Relaxed surfaces of CsAlSe2 (C2/c)

Miller indices refer to the conventional cell with roughly a = 7.8 Å, b = 12.8 Å, c = 6.1 Å, beta = 112.5°. A slab's termination, or an adsorbate's site, needn't be the most stable one. Unless it was free, the lattice is the bulk crystal's, which may come from another functional.

A (010) slab (4 Al, 4 Cs and 8 Se atoms), relaxed in r2SCAN:
16
Lattice="6.0503 0 0 -3.0447 7.2019 0 0 0 26.4249" pbc="T T F"
Cs 1.513 0 8.324
Se 4.539 2.273 8.705
Se 1.491 4.929 8.705
Al -0.01 3.601 10.008
Al 3.015 3.601 9.977
Se 1.517 2.288 11.309
Se -1.537 4.914 11.309
Cs 4.538 0 11.866
Cs 3.015 3.601 14.559
Se -0.014 1.313 15.115
Se -0.005 5.889 15.115
Al 1.513 0 16.417
Al 4.538 0 16.448
Se 3.014 1.328 17.72
Se 3.017 5.874 17.72
Cs -0.01 3.601 18.101

A (110) slab (6 Al, 6 Cs and 12 Se atoms), relaxed in r2SCAN:
24
Lattice="6.0503 0 0 1.5028 7.3317 0 0 0 33.4034" pbc="T T F"
Cs 5.965 3.245 8.489
Se 1.448 6.721 8.613
Se 2.969 1.715 9.899
Al 2.987 7.225 10.361
Al 6.009 7.276 10.396
Se 4.522 5.494 10.991
Se 6.049 0.472 12.155
Cs 1.52 3.942 12.702
Cs 4.532 7.164 14.435
Se 4.522 3.304 14.913
Se 1.495 5.579 16.199
Al 3.035 3.822 16.716
Al 6.06 3.767 16.687
Se 1.549 2.009 17.205
Se 4.573 4.285 18.49
Cs 4.563 0.425 18.968
Cs 1.525 3.647 20.702
Se 3.046 7.117 21.249
Se 4.573 2.095 22.412
Al 3.086 0.313 23.007
Al 6.108 0.364 23.042
Se 6.126 5.874 23.505
Se 1.597 0.868 24.791
Cs 3.13 4.344 24.914

A (130) slab (6 Al, 6 Cs and 12 Se atoms), relaxed in r2SCAN:
24
Lattice="6.0503 0 0 -1.542 12.5495 0 0 0 27.301" pbc="T T F"
Se 5.997 0.408 8.208
Se 1.452 10.693 9.607
Cs -0.07 3.65 9.938
Al -0.071 12.511 9.954
Al 2.957 12.522 9.981
Cs 4.473 8.768 10.289
Se 2.972 1.749 10.52
Se 1.482 6.715 11.824
Se 4.485 12.1 11.804
Se 4.551 4.531 13.294
Cs 1.467 10.483 13.357
Al 3.017 6.336 13.628
Al -0.011 6.364 13.673
Cs 1.538 2.217 13.944
Se 4.505 8.169 14.008
Se 4.571 0.6 15.497
Se 1.524 5.985 15.477
Se 0.034 10.951 16.781
Cs 4.583 3.932 17.012
Al 0.049 0.178 17.32
Al 3.077 0.188 17.347
Cs 3.075 9.05 17.363
Se 1.553 2.007 17.694
Se 3.059 12.292 19.093
